Relaxed point defects in ZrTiS6 (Pm)

Each is one defect in a periodic cell, named by the atoms that it adds and removes. Nearby atoms may have rearranged, and its site needn't be the most stable one. Unless it was free, the lattice is the bulk crystal's, which may come from another functional.

One Zr vacancy (S36Ti6Zr5, charge -2), relaxed in r2SCAN+rVV10:
47
Lattice="3.9913 0 8.822 10.1585 0 -0.0653 0 10.5704 0" pbc="T T T"
Zr 5.096 3.517 -0.03
Zr 5.1 7.055 -0.026
S 6.144 1.743 1.532
S 6.157 8.837 1.523
S 4.082 1.742 1.561
S 1.057 5.28 1.627
S 4.099 5.287 1.605
S 6.154 5.286 1.553
S 9.225 5.277 1.642
S 4.096 8.834 1.565
S 1.039 2.032 1.773
S 9.215 2.087 1.791
S 9.214 8.485 1.795
S 1.037 8.552 1.76
S 5.503 0.015 4.639
S 10.58 0 4.61
S 5.493 3.536 4.647
S 7.514 3.51 4.626
S 7.515 7.009 4.618
S 2.443 10.565 4.649
S 7.524 10.551 4.571
S 2.466 3.51 4.689
S 10.606 3.554 4.66
S 10.601 7.023 4.66
S 2.461 7.057 4.678
S 5.495 7.084 4.651
Ti 6.506 1.725 6.112
Ti 11.636 1.728 6.098
Ti 6.511 5.286 6.101
Ti 11.643 5.287 6.092
Ti 6.516 8.842 6.111
Ti 11.636 8.84 6.099
S 9.075 1.796 6.89
S 9.073 5.286 6.926
S 9.072 8.774 6.894
S 3.995 1.685 6.979
S 4.004 5.288 6.971
S 4.002 8.884 6.978
S 6.592 0.003 7.838
S 11.583 10.566 7.826
S 6.552 3.522 7.864
S 11.615 3.518 7.855
S 6.558 7.054 7.867
S 11.62 7.051 7.858
Zr 9.091 0.005 8.719
Zr 4.011 3.399 8.719
Zr 4.011 7.176 8.725

One Zr vacancy (S36Ti6Zr5, charge -1, atomic moments summing to 0.7 μB), loosely relaxed in r2SCAN+rVV10:
47
Lattice="3.9913 0 8.822 10.1585 0 -0.0653 0 10.5704 0" pbc="T T T"
Zr 5.108 3.53 -0.027
Zr 5.096 7.046 -0.025
S 6.168 1.754 1.531
S 6.166 8.823 1.528
S 4.112 1.759 1.591
S 1.085 5.3 1.569
S 4.113 5.282 1.618
S 6.167 5.29 1.558
S 9.217 5.288 1.59
S 1.01 8.842 1.588
S 4.11 8.813 1.594
S 1.041 1.808 1.694
S 9.24 1.864 1.733
S 9.235 8.643 1.804
S 5.492 0.033 4.646
S 10.587 0.005 4.64
S 7.512 3.492 4.623
S 10.602 3.527 4.642
S 2.43 7.027 4.602
S 7.493 7.024 4.613
S 2.449 10.546 4.645
S 7.513 10.55 4.609
S 2.46 3.462 4.67
S 5.494 3.571 4.653
S 5.475 7.104 4.698
S 10.571 7.056 4.655
Ti 6.499 1.745 6.113
Ti 11.652 1.699 6.119
Ti 6.523 5.295 6.111
Ti 11.626 5.275 6.067
Ti 11.644 8.823 6.082
Ti 6.495 8.861 6.139
S 9.084 1.78 6.923
S 9.073 5.285 6.931
S 9.058 8.788 6.922
S 4.009 1.722 6.99
S 3.998 5.293 6.97
S 3.971 8.852 6.969
S 11.621 7.032 7.845
S 11.603 10.53 7.843
S 6.581 0.026 7.857
S 6.55 3.53 7.88
S 11.633 3.511 7.851
S 6.54 7.062 7.883
Zr 9.094 0.002 8.749
Zr 4.016 3.444 8.807
Zr 3.999 7.151 8.798

One Zr vacancy (S36Ti6Zr5, charge +1, atomic moments summing to 2 μB), loosely relaxed in r2SCAN+rVV10:
47
Lattice="3.9913 0 8.822 10.1585 0 -0.0653 0 10.5704 0" pbc="T T T"
Zr 5.111 3.447 0.023
Zr 5.07 6.972 0.003
Zr 5.078 10.496 0.021
Zr 0.049 3.568 0.099
S 9.045 9.36 1.035
S 0.839 9.302 1.212
S 4.1 1.677 1.642
S 6.158 1.668 1.587
S 4.097 5.194 1.637
S 6.153 5.215 1.578
S 1.075 5.484 1.606
S 9.186 5.48 1.615
S 4.003 8.713 1.585
S 6.059 8.711 1.647
S 1.061 1.964 1.813
S 9.248 2.022 1.856
S 5.527 0.007 4.6
S 2.469 6.918 4.643
S 5.536 6.989 4.618
S 7.547 6.969 4.635
S 10.621 7.051 4.634
S 2.453 10.538 4.643
S 7.542 10.525 4.584
S 10.599 0.034 4.747
S 2.494 3.437 4.715
S 5.511 3.504 4.671
S 7.527 3.466 4.659
S 10.64 3.502 4.74
Ti 6.509 1.699 6.134
Ti 6.541 5.244 6.143
Ti 11.642 5.239 6.142
Ti 6.524 8.802 6.062
Ti 11.675 8.785 6.064
Ti 11.707 1.7 6.19
S 4.004 8.692 6.709
S 9.057 8.744 6.939
S 9.12 1.676 6.976
S 4.054 1.787 6.997
S 9.088 5.21 6.953
S 4.004 5.306 6.987
S 6.529 10.517 7.832
S 6.554 3.486 7.913
S 11.673 3.482 7.93
S 6.526 7.049 7.867
S 11.608 7.032 7.856
S 11.644 10.432 7.911
Zr 14.132 7.194 8.732

One Zr vacancy (S36Ti6Zr5, charge -3, atomic moments summing to 0.7 μB), loosely relaxed in r2SCAN+rVV10:
47
Lattice="3.9913 0 8.822 10.1585 0 -0.0653 0 10.5704 0" pbc="T T T"
Zr 0.025 3.396 0.019
Zr 5.104 7.045 -0.031
Zr 0.022 7.195 0.023
S 6.149 1.746 1.534
S 9.181 5.271 1.546
S 6.178 8.835 1.501
S 4.086 1.728 1.552
S 1.057 5.325 1.591
S 4.088 5.267 1.594
S 6.146 5.284 1.568
S 4.115 8.809 1.574
S 1.05 8.905 1.629
S 1.054 1.8 1.722
S 9.209 1.783 1.706
S 9.226 8.73 1.785
S 10.589 0.001 4.627
S 7.507 3.504 4.646
S 10.616 3.554 4.644
S 7.507 6.98 4.629
S 10.605 7.019 4.644
S 7.502 10.539 4.57
S 2.45 10.564 4.642
S 5.481 0.027 4.652
S 2.475 3.512 4.701
S 5.486 3.557 4.656
S 2.464 7.043 4.673
S 5.487 7.098 4.665
Ti 6.486 1.724 6.126
Ti 11.655 1.724 6.105
Ti 6.481 5.287 6.131
Ti 11.658 5.286 6.106
Ti 6.496 8.844 6.123
Ti 11.653 8.841 6.097
S 9.075 1.79 6.883
S 9.071 5.28 6.924
S 9.071 8.77 6.891
S 3.997 1.714 6.988
S 4.005 5.291 7.026
S 3.993 8.849 6.974
S 6.595 0.004 7.836
S 11.592 10.563 7.82
S 6.548 3.51 7.879
S 11.622 3.505 7.86
S 6.553 7.07 7.883
S 11.624 7.062 7.858
Zr 9.099 0.005 8.708
Zr 9.093 3.509 8.786

One Ti vacancy (S36Ti5Zr6, charge +2), loosely relaxed in r2SCAN+rVV10:
47
Lattice="3.9913 0 8.822 10.1585 0 -0.0653 0 10.5704 0" pbc="T T T"
Zr 5.07 3.51 -0.027
Zr 10.15 3.579 -0.008
Zr 0.031 7.089 0.045
S 6.126 1.716 1.513
S 6.154 8.846 1.472
S 1.089 8.889 1.544
S 1.067 1.768 1.574
S 4.084 1.761 1.619
S 9.173 1.764 1.562
S 1.128 5.323 1.599
S 6.126 5.311 1.56
S 4.111 8.873 1.593
S 9.202 8.908 1.578
S 4.093 5.328 1.671
S 9.245 5.353 1.693
S 7.469 7.036 4.531
S 2.411 10.089 4.529
S 7.539 0 4.572
S 5.51 0.095 4.596
S 7.485 3.55 4.574
S 5.471 3.644 4.596
S 2.421 6.745 4.62
S 10.569 6.89 4.58
S 5.458 7.142 4.627
S 10.619 3.427 4.734
S 2.388 3.306 4.961
S 11.199 0.273 5.644
Ti 6.514 8.862 6.041
Ti 6.489 1.857 6.073
Ti 6.496 5.339 6.084
Ti 11.611 8.472 6.065
Ti 11.582 5.155 6.166
S 9.069 8.761 6.841
S 8.955 1.843 6.868
S 4.013 1.87 6.901
S 9.028 5.28 6.924
S 3.957 8.776 6.923
S 3.976 5.315 6.978
S 6.513 0.047 7.795
S 6.524 7.105 7.844
S 11.612 10.538 7.752
S 6.508 3.591 7.864
S 11.617 6.984 7.955
S 11.592 3.714 8.095
Zr 9.044 0.023 8.68
Zr 4.008 0.06 8.735
Zr 9.049 7.047 8.784

One Ti vacancy (S36Ti5Zr6, charge -2), loosely relaxed in r2SCAN+rVV10:
47
Lattice="3.9913 0 8.822 10.1585 0 -0.0653 0 10.5704 0" pbc="T T T"
Zr 10.157 0.014 -0.057
Zr 10.159 3.52 -0.06
Zr 5.114 0.014 -0.011
Zr 5.11 3.516 -0.012
Zr 5.111 7.049 0.025
Zr 10.153 7.046 -0.049
S 1.068 1.77 1.614
S 4.103 1.765 1.649
S 6.157 1.766 1.588
S 9.172 1.764 1.593
S 1.065 5.305 1.562
S 4.089 5.284 1.627
S 6.145 5.279 1.611
S 9.172 5.285 1.579
S 1.058 8.796 1.562
S 4.086 8.819 1.622
S 6.142 8.818 1.613
S 9.165 8.806 1.566
S 10.602 3.943 4.499
S 2.414 3.981 4.497
S 2.413 10.111 4.499
S 10.602 10.15 4.486
S 7.529 7.035 4.64
S 2.407 7.057 4.579
S 10.6 7.057 4.578
S 5.512 0.02 4.691
S 7.538 0.006 4.671
S 5.508 3.514 4.69
S 7.535 3.497 4.669
S 5.51 7.053 4.675
Ti 6.534 5.269 6.13
Ti 6.537 8.822 6.132
Ti 6.531 1.761 6.193
Ti 11.612 5.182 6.253
Ti 11.605 8.909 6.253
S 4.086 1.765 6.976
S 8.98 1.761 6.961
S 4.004 5.293 6.961
S 9.052 5.301 6.955
S 4.008 8.807 6.962
S 9.054 8.795 6.962
S 11.62 3.534 7.883
S 6.544 3.562 7.923
S 6.544 7.049 7.896
S 11.614 7.048 7.883
S 6.542 10.535 7.924
S 11.622 10.561 7.884

One Ti vacancy (S36Ti5Zr6, charge +1, atomic moments summing to 0.7 μB), loosely relaxed in r2SCAN+rVV10:
47
Lattice="3.9913 0 8.822 10.1585 0 -0.0653 0 10.5704 0" pbc="T T T"
Zr 5.06 3.531 -0.003
Zr 10.163 3.564 -0.012
Zr 5.062 7.043 -0.024
Zr 0.024 7.076 0.03
S 6.111 1.736 1.53
S 6.143 8.847 1.486
S 1.067 8.878 1.539
S 1.056 1.758 1.586
S 4.06 1.75 1.605
S 9.159 1.759 1.556
S 1.112 5.321 1.601
S 6.123 5.314 1.583
S 4.092 8.853 1.577
S 9.176 8.891 1.555
S 4.076 5.31 1.657
S 9.223 5.337 1.664
S 2.426 10.095 4.536
S 7.562 0.028 4.608
S 5.525 0.066 4.573
S 5.492 3.616 4.595
S 7.51 3.563 4.594
S 2.424 6.764 4.626
S 10.573 6.916 4.566
S 5.474 7.115 4.616
S 7.492 7.06 4.568
S 10.628 3.46 4.721
S 2.398 3.35 4.943
S 11.205 0.314 5.64
Ti 6.516 8.847 6.036
Ti 6.512 1.823 6.063
Ti 6.504 5.327 6.086
Ti 11.591 8.533 6.061
Ti 11.587 5.188 6.16
S 8.963 1.846 6.896
S 4.008 1.87 6.901
S 9.038 5.284 6.921
S 3.965 8.784 6.921
S 9.069 8.771 6.865
S 3.986 5.307 6.971
S 6.507 0.04 7.799
S 6.524 7.099 7.847
S 11.605 10.508 7.755
S 6.51 3.577 7.86
S 11.613 6.965 7.919
S 11.602 3.683 8.077
Zr 9.04 0.033 8.711
Zr 3.996 0.06 8.734

One Ti vacancy (S36Ti5Zr6, charge -1, atomic moments summing to 0.6 μB), loosely relaxed in r2SCAN+rVV10:
47
Lattice="3.9913 0 8.822 10.1585 0 -0.0653 0 10.5704 0" pbc="T T T"
Zr 5.108 0.013 -0.014
Zr 0.003 3.52 0.001
Zr 5.109 3.507 -0.015
Zr 5.093 7.047 0.05
Zr 10.16 7.052 -0.036
S 1.099 5.301 1.541
S 1.087 8.813 1.538
S 1.061 1.769 1.611
S 4.095 1.761 1.635
S 6.15 1.76 1.583
S 9.163 1.771 1.575
S 6.157 5.267 1.594
S 9.208 5.281 1.612
S 4.094 8.828 1.65
S 6.149 8.823 1.602
S 9.195 8.825 1.592
S 4.102 5.267 1.655
S 10.608 3.892 4.528
S 2.386 3.953 4.492
S 2.382 10.145 4.501
S 10.603 10.169 4.504
S 7.526 7.037 4.63
S 2.397 7.056 4.57
S 10.593 7.069 4.575
S 5.507 0.011 4.682
S 7.53 0.005 4.655
S 5.508 3.519 4.681
S 7.53 3.506 4.654
S 5.508 7.049 4.668
Ti 6.534 5.275 6.12
Ti 6.537 8.816 6.12
Ti 6.532 1.762 6.171
Ti 11.607 5.209 6.293
Ti 11.606 8.878 6.293
S 8.991 1.759 6.938
S 4.076 1.773 6.955
S 3.994 5.302 6.965
S 9.055 5.307 6.974
S 3.998 8.801 6.967
S 9.056 8.783 6.975
S 11.621 3.544 7.877
S 6.545 3.559 7.907
S 6.541 7.049 7.894
S 11.61 7.046 7.917
S 6.542 10.542 7.904
S 11.618 10.552 7.875
Zr 3.989 0.024 8.816

One S vacancy (S35Ti6Zr6, charge +2), relaxed in r2SCAN+rVV10:
47
Lattice="3.9913 0 8.822 10.1585 0 -0.0653 0 10.5704 0" pbc="T T T"
Zr 4.976 0.002 0.042
Zr 5.108 3.533 0.003
Zr 10.17 3.53 -0.038
Zr 5.106 7.04 0.003
Zr 10.167 7.049 -0.039
Zr 0.14 0.004 0.066
S 6.174 1.728 1.552
S 9.18 1.727 1.584
S 1.081 1.801 1.641
S 1.071 5.288 1.594
S 4.098 5.285 1.625
S 6.156 5.288 1.589
S 9.17 5.287 1.583
S 6.144 8.848 1.576
S 9.151 8.847 1.559
S 4.119 1.797 1.678
S 1.054 8.777 1.656
S 4.088 8.772 1.655
S 7.528 3.503 4.65
S 2.448 3.571 4.603
S 10.575 3.579 4.571
S 2.448 6.993 4.602
S 10.575 6.998 4.571
S 7.526 7.067 4.648
S 5.516 0.002 4.673
S 10.592 0.012 4.658
S 5.509 3.505 4.683
S 5.507 7.067 4.683
S 2.458 10.562 4.711
S 7.536 10.567 4.656
Ti 11.609 1.897 5.961
Ti 11.612 8.675 5.959
Ti 6.541 1.755 6.119
Ti 6.535 5.286 6.124
Ti 11.609 5.286 6.081
Ti 6.536 8.816 6.119
S 9.085 5.286 6.929
S 3.857 1.712 6.994
S 9.212 1.714 6.963
S 3.981 5.287 6.96
S 3.859 8.86 6.993
S 9.215 8.859 6.964
S 11.622 3.503 7.841
S 11.621 7.073 7.841
S 6.544 0.002 7.915
S 6.547 3.501 7.884
S 6.546 7.075 7.884

One S vacancy (S35Ti6Zr6, charge -2), loosely relaxed in r2SCAN+rVV10:
47
Lattice="3.9913 0 8.822 10.1585 0 -0.0653 0 10.5704 0" pbc="T T T"
Zr 5.121 0.007 0.015
Zr 5.122 3.523 0.014
Zr 0.08 7.049 0.097
S 9.151 1.757 1.422
S 1.045 1.764 1.561
S 6.138 1.765 1.625
S 1.131 5.253 1.625
S 4.125 5.32 1.601
S 6.18 5.303 1.584
S 9.238 5.254 1.629
S 4.119 8.779 1.594
S 6.174 8.794 1.589
S 9.231 8.837 1.62
S 1.124 8.852 1.627
S 4.084 1.767 1.667
S 9.971 1.74 4.355
S 7.522 0.021 4.621
S 7.522 3.477 4.62
S 5.57 7.054 4.643
S 5.471 3.57 4.693
S 12.226 3.716 4.67
S 2.566 7.049 4.715
S 7.589 7.032 4.661
S 10.713 7.055 4.659
S 12.262 10.384 4.689
S 5.468 10.528 4.696
Ti 11.434 1.757 5.951
Ti 6.511 1.756 6.108
Ti 6.565 5.267 6.122
Ti 11.739 5.313 6.143
Ti 6.566 8.822 6.123
Ti 11.745 8.778 6.147
S 4.037 1.762 6.917
S 9.14 5.246 6.901
S 9.14 8.848 6.904
S 9.009 1.763 7.034
S 4.056 5.317 7
S 4.06 8.766 7.002
S 11.624 0.027 7.861
S 6.571 3.536 7.895
S 11.628 3.508 7.86
S 6.605 7.046 7.89
S 6.571 10.558 7.895
S 11.707 7.052 7.968
Zr 4.029 0.015 8.796
Zr 4.03 3.515 8.803
Zr 9.159 7.048 8.77

One S vacancy (S35Ti6Zr6, charge +1, atomic moments summing to 0.6 μB), loosely relaxed in r2SCAN+rVV10:
47
Lattice="3.9913 0 8.822 10.1585 0 -0.0653 0 10.5704 0" pbc="T T T"
Zr 0.109 0.005 0.039
Zr 5.013 0.001 0.009
Zr 0.014 3.527 0.026
Zr 5.107 3.519 0.001
Zr 5.103 7.054 0.002
Zr 10.169 7.054 -0.037
S 6.176 1.727 1.544
S 9.174 1.73 1.568
S 1.076 1.787 1.632
S 1.075 5.289 1.594
S 4.092 5.285 1.611
S 6.149 5.286 1.581
S 9.177 5.287 1.586
S 1.055 8.793 1.646
S 6.156 8.847 1.561
S 9.152 8.847 1.551
S 4.119 1.779 1.664
S 4.098 8.793 1.651
S 10.589 0.011 4.644
S 2.448 3.544 4.634
S 7.529 3.507 4.645
S 10.578 3.56 4.595
S 2.444 7.016 4.63
S 10.575 7.021 4.598
S 7.527 7.058 4.642
S 7.536 10.567 4.647
S 5.516 0.001 4.664
S 5.51 3.513 4.674
S 5.508 7.062 4.676
S 2.454 10.563 4.713
Ti 11.605 1.834 6.01
Ti 11.604 8.741 6.008
Ti 6.538 1.754 6.12
Ti 6.535 5.285 6.122
Ti 11.608 5.287 6.077
Ti 6.538 8.815 6.12
S 9.08 5.286 6.942
S 3.907 1.722 6.99
S 9.166 1.722 6.957
S 3.987 5.286 6.966
S 9.164 8.848 6.956
S 3.903 8.851 6.992
S 6.545 0.002 7.904
S 6.548 3.508 7.883
S 11.623 3.506 7.855
S 6.545 7.068 7.884
S 11.621 7.069 7.855

One interstitial Zr atom (S36Ti6Zr7, charge +2), loosely relaxed in r2SCAN+rVV10:
49
Lattice="3.9913 0 8.822 10.1585 0 -0.0653 0 10.5704 0" pbc="T T T"
Zr 5.152 3.499 -0.031
S 6.32 5.325 1.486
S 9.038 5.323 1.474
S 6.307 8.772 1.5
S 9.039 8.777 1.472
S 1.062 1.759 1.576
S 4.131 1.758 1.584
S 6.188 1.761 1.579
S 9.164 1.762 1.562
S 1.01 5.169 1.688
S 4.195 5.174 1.698
S 1.007 8.918 1.678
S 4.186 8.92 1.691
Zr 2.601 7.043 1.914
S 2.471 0.001 4.597
S 10.607 0.015 4.569
S 2.47 3.502 4.598
S 7.558 3.516 4.634
S 10.607 3.52 4.572
S 2.531 7.032 4.552
S 10.646 7.052 4.606
S 7.557 10.558 4.63
S 5.539 0.004 4.661
S 5.539 3.523 4.658
S 7.569 7.033 4.697
S 5.551 7.054 4.71
Ti 11.633 1.759 6.013
Ti 11.644 8.883 6.049
Ti 6.56 1.76 6.112
Ti 6.562 5.24 6.12
Ti 11.645 5.202 6.057
Ti 6.565 8.849 6.12
S 4.006 1.759 6.927
S 9.108 1.762 6.904
S 4.026 5.269 6.942
S 9.104 5.27 6.916
S 4.023 8.818 6.939
S 9.104 8.82 6.915
S 11.665 7.046 7.722
S 11.638 0.021 7.804
S 11.64 3.496 7.805
S 6.569 0.004 7.901
S 6.567 3.518 7.903
S 6.578 7.046 7.996
Zr 9.21 7.047 8.749
Zr 14.11 7.047 8.72
Zr 3.996 0.026 8.808
Zr 9.143 0.026 8.787
Zr 3.995 3.498 8.812

One interstitial Zr atom (S36Ti6Zr7, charge +4), loosely relaxed in r2SCAN+rVV10:
49
Lattice="3.9913 0 8.822 10.1585 0 -0.0653 0 10.5704 0" pbc="T T T"
Zr 0.007 0.029 0.014
Zr 5.018 0.048 0.008
Zr 5.048 3.532 -0.01
Zr 10.188 3.503 0.006
S 1.146 8.782 1.329
S 6.1 5.296 1.542
S 6.138 8.799 1.503
S 1.089 1.715 1.613
S 9.192 1.731 1.627
S 4.018 1.794 1.62
S 6.075 1.768 1.58
S 1.035 5.296 1.608
S 4.039 5.292 1.561
S 9.135 5.271 1.584
S 9.271 8.786 1.604
S 4.073 8.797 1.702
S 11.284 7.925 4.278
Zr 3.589 8.561 4.319
S 2.43 6.353 4.4
S 5.557 6.841 4.463
S 7.441 10.522 4.527
S 5.421 0.012 4.568
S 2.314 0.237 4.567
S 5.494 3.465 4.61
S 7.514 3.514 4.584
S 10.59 3.589 4.649
S 7.557 7.127 4.622
S 10.465 0.08 4.726
S 2.44 3.411 4.764
Ti 6.504 1.797 6.085
Ti 6.527 5.207 6.077
Ti 6.531 8.821 6.095
Ti 11.542 1.825 6.155
Ti 11.616 5.041 6.28
Ti 11.355 9.08 6.451
S 3.85 8.748 6.832
S 9.026 1.769 6.928
S 9.097 5.296 6.857
S 8.999 8.825 6.908
S 3.974 1.758 6.959
S 3.971 5.218 6.958
S 6.493 7.022 7.802
S 11.559 7.054 7.789
S 6.501 10.56 7.82
S 6.528 3.513 7.863
S 11.59 0.186 8.007
S 11.607 3.471 7.992
Zr 14.114 6.982 8.745
Zr 9.035 7.008 8.771

One interstitial Zr atom (S36Ti6Zr7, charge -2), loosely relaxed in r2SCAN+rVV10:
49
Lattice="3.9913 0 8.822 10.1585 0 -0.0653 0 10.5704 0" pbc="T T T"
Zr 10.078 3.543 -0.003
Zr 5.084 10.526 0.047
Zr 10.075 10.552 0.002
Zr 5.087 3.573 0.055
Zr 9.996 7.048 0.057
Zr 5.16 7.052 0.116
S 8.712 5.265 1.439
S 8.71 8.828 1.433
S 6.467 5.28 1.47
S 6.46 8.824 1.481
S 0.986 1.761 1.626
S 6.139 1.758 1.597
S 9.093 1.767 1.627
S 1.044 5.247 1.577
S 3.949 5.328 1.625
S 1.051 8.847 1.568
S 3.955 8.776 1.637
S 4.09 1.764 1.655
Zr 2.349 7.05 2.582
S 10.517 7.05 4.515
S 10.572 0.001 4.6
S 2.439 3.506 4.598
S 10.578 3.532 4.593
S 2.434 10.562 4.588
S 5.505 0.001 4.709
S 7.522 0.009 4.68
S 5.508 3.539 4.708
S 7.524 3.497 4.68
S 5.532 7.046 4.684
S 7.674 7.044 4.693
S 3.021 7.037 4.963
Ti 11.639 5.347 5.967
Ti 11.639 8.743 5.965
Ti 11.591 1.761 6.073
Ti 6.562 5.337 6.128
Ti 6.556 8.759 6.126
Ti 6.519 1.764 6.184
S 3.946 1.76 7.007
S 9.055 1.766 7.001
S 3.989 5.276 7.033
S 9.062 5.298 6.976
S 3.989 8.823 7.03
S 9.058 8.796 6.974
S 11.577 0.003 7.777
S 11.578 3.521 7.779
S 11.579 7.048 7.759
S 6.515 3.53 7.924
S 6.517 7.048 7.919
S 6.513 10.567 7.923

One interstitial Zr atom (S36Ti6Zr7, charge -4), loosely relaxed in r2SCAN+rVV10:
49
Lattice="3.9913 0 8.822 10.1585 0 -0.0653 0 10.5704 0" pbc="T T T"
Zr 5.114 3.593 0.038
Zr 10.097 3.558 -0.014
Zr 5.112 10.511 0.036
Zr 10.099 10.544 -0.012
Zr 10.026 7.046 0.062
Zr 5.183 7.053 0.113
S 8.725 5.26 1.447
S 8.73 8.835 1.442
S 6.494 5.277 1.481
S 6.491 8.822 1.481
S 1.08 8.858 1.545
S 1.018 1.758 1.598
S 6.176 1.761 1.567
S 9.129 1.765 1.628
S 1.075 5.23 1.555
S 3.965 5.333 1.607
S 3.96 8.774 1.609
S 4.131 1.767 1.651
Zr 2.339 7.045 2.581
S 10.538 7.049 4.463
S 2.46 0.003 4.573
S 2.464 3.511 4.592
S 10.606 3.53 4.578
S 10.6 10.564 4.577
S 5.528 0.004 4.692
S 7.544 -0.001 4.654
S 5.533 3.538 4.69
S 7.549 3.502 4.655
S 7.703 7.04 4.655
S 5.54 7.051 4.663
S 3.052 7.045 4.935
Ti 11.668 5.377 5.959
Ti 11.672 8.716 5.954
Ti 11.618 1.748 6.069
Ti 6.584 5.353 6.116
Ti 6.578 8.736 6.119
Ti 6.55 1.758 6.172
S 3.974 1.755 6.996
S 9.082 1.76 6.994
S 4.016 5.282 7.019
S 9.085 5.313 6.965
S 4.019 8.807 7.023
S 9.081 8.783 6.966
S 11.602 3.537 7.761
S 11.606 7.052 7.761
S 11.604 10.566 7.771
S 6.541 0.002 7.909
S 6.541 3.531 7.906
S 6.541 7.047 7.905

One interstitial Zr atom (S36Ti6Zr7, charge +3, atomic moments summing to 0.8 μB), loosely relaxed in r2SCAN+rVV10:
49
Lattice="3.9913 0 8.822 10.1585 0 -0.0653 0 10.5704 0" pbc="T T T"
Zr 10.166 0.042 -0.032
Zr 5.025 0.076 0.009
Zr 5.055 3.531 -0.01
Zr 10.196 3.498 0.021
S 1.137 8.773 1.309
S 4.041 5.299 1.537
S 6.102 5.304 1.536
S 6.146 8.794 1.459
S 1.118 1.72 1.618
S 4.024 1.805 1.641
S 6.081 1.774 1.591
S 1.025 5.316 1.607
S 9.127 5.274 1.571
S 9.265 8.778 1.606
S 9.221 1.737 1.656
S 4.081 8.795 1.673
S 11.309 7.884 4.268
Zr 3.575 8.537 4.318
S 2.46 6.319 4.414
S 5.554 6.828 4.472
S 7.439 10.531 4.546
S 5.416 0.007 4.582
S 10.446 0.11 4.648
S 2.307 0.207 4.596
S 5.484 3.458 4.625
S 7.505 3.511 4.598
S 10.582 3.599 4.629
S 7.552 7.135 4.638
S 2.422 3.384 4.744
Ti 6.495 1.792 6.107
Ti 6.522 5.202 6.093
Ti 6.523 8.834 6.109
Ti 11.506 1.818 6.173
Ti 11.62 4.989 6.289
Ti 11.328 9.192 6.371
S 3.874 8.77 6.832
S 9.009 1.774 6.934
S 9.088 5.277 6.853
S 8.988 8.849 6.913
S 3.988 1.758 6.977
S 3.987 5.2 6.97
S 11.563 7.073 7.724
S 6.492 7.026 7.806
S 6.502 10.561 7.844
S 6.531 3.514 7.879
S 11.618 3.46 8.027
S 11.602 0.168 8.051
Zr 9.056 6.991 8.731
Zr 14.093 6.985 8.724

One interstitial Zr atom (S36Ti6Zr7, charge -1, atomic moments summing to 0.8 μB), loosely relaxed in r2SCAN+rVV10:
49
Lattice="3.9913 0 8.822 10.1585 0 -0.0653 0 10.5704 0" pbc="T T T"
Zr 5.14 3.543 0.043
Zr 10.086 3.534 -0.012
Zr 5.14 10.553 0.042
Zr 10.084 10.567 -0.011
Zr 9.982 7.05 0.06
Zr 5.259 7.05 0.108
S 8.728 5.269 1.45
S 8.727 8.827 1.446
S 6.534 5.272 1.475
S 6.531 8.826 1.484
S 1.012 1.763 1.611
S 6.17 1.761 1.621
S 9.121 1.768 1.633
S 1.044 5.215 1.587
S 4.044 5.244 1.596
S 1.047 8.883 1.579
S 4.046 8.858 1.603
S 4.121 1.765 1.656
Zr 2.519 7.051 2.125
S 2.411 0.002 4.591
S 10.55 0.02 4.581
S 2.42 3.521 4.605
S 10.558 3.506 4.574
S 10.635 7.052 4.577
S 5.486 3.524 4.72
S 7.505 3.535 4.7
S 2.526 7.045 4.702
S 5.528 7.039 4.714
S 7.497 10.549 4.694
S 5.479 10.564 4.729
S 7.545 7.046 4.787
Ti 11.588 1.758 6.037
Ti 11.585 5.183 6.101
Ti 11.586 8.908 6.095
Ti 6.509 1.76 6.175
Ti 6.512 5.268 6.206
Ti 6.506 8.821 6.204
S 3.965 1.762 6.99
S 9.049 1.764 6.98
S 3.966 5.29 7.01
S 9.069 5.294 6.983
S 3.963 8.806 7.007
S 9.069 8.802 6.982
S 11.603 7.047 7.748
S 11.592 0.056 7.826
S 11.593 3.469 7.825
S 6.523 0.008 7.95
S 6.522 3.514 7.951
S 6.521 7.048 8.009

One interstitial Zr atom (S36Ti6Zr7, charge -3, atomic moments summing to 0.7 μB), loosely relaxed in r2SCAN+rVV10:
49
Lattice="3.9913 0 8.822 10.1585 0 -0.0653 0 10.5704 0" pbc="T T T"
Zr 10.099 3.548 -0.017
Zr 5.114 3.581 0.038
Zr 5.113 10.519 0.035
Zr 10.099 10.55 -0.014
Zr 10.02 7.047 0.053
Zr 5.185 7.052 0.108
S 8.729 5.26 1.435
S 8.732 8.834 1.431
S 6.493 5.277 1.469
S 6.49 8.823 1.473
S 1.076 8.852 1.548
S 1.018 1.759 1.601
S 6.174 1.76 1.57
S 9.127 1.766 1.625
S 1.07 5.238 1.557
S 3.97 5.331 1.609
S 3.969 8.774 1.615
S 4.127 1.766 1.651
Zr 2.353 7.048 2.578
S 10.541 7.047 4.472
S 2.464 3.512 4.589
S 10.605 3.529 4.579
S 2.459 10.569 4.574
S 10.599 10.564 4.581
S 5.529 0.004 4.696
S 7.545 0.003 4.661
S 5.532 3.538 4.694
S 7.549 3.501 4.661
S 5.548 7.049 4.668
S 7.702 7.043 4.669
S 3.053 7.042 4.937
Ti 11.664 5.367 5.96
Ti 11.667 8.722 5.955
Ti 11.617 1.753 6.064
Ti 6.585 5.346 6.115
Ti 6.579 8.747 6.117
Ti 6.549 1.761 6.172
S 3.973 1.758 6.994
S 9.08 1.763 6.991
S 4.016 5.28 7.021
S 9.083 5.307 6.966
S 4.018 8.814 7.022
S 9.078 8.788 6.966
S 11.603 0 7.767
S 11.602 3.527 7.763
S 11.605 7.05 7.758
S 6.54 0.002 7.911
S 6.541 3.53 7.909
S 6.541 7.047 7.907
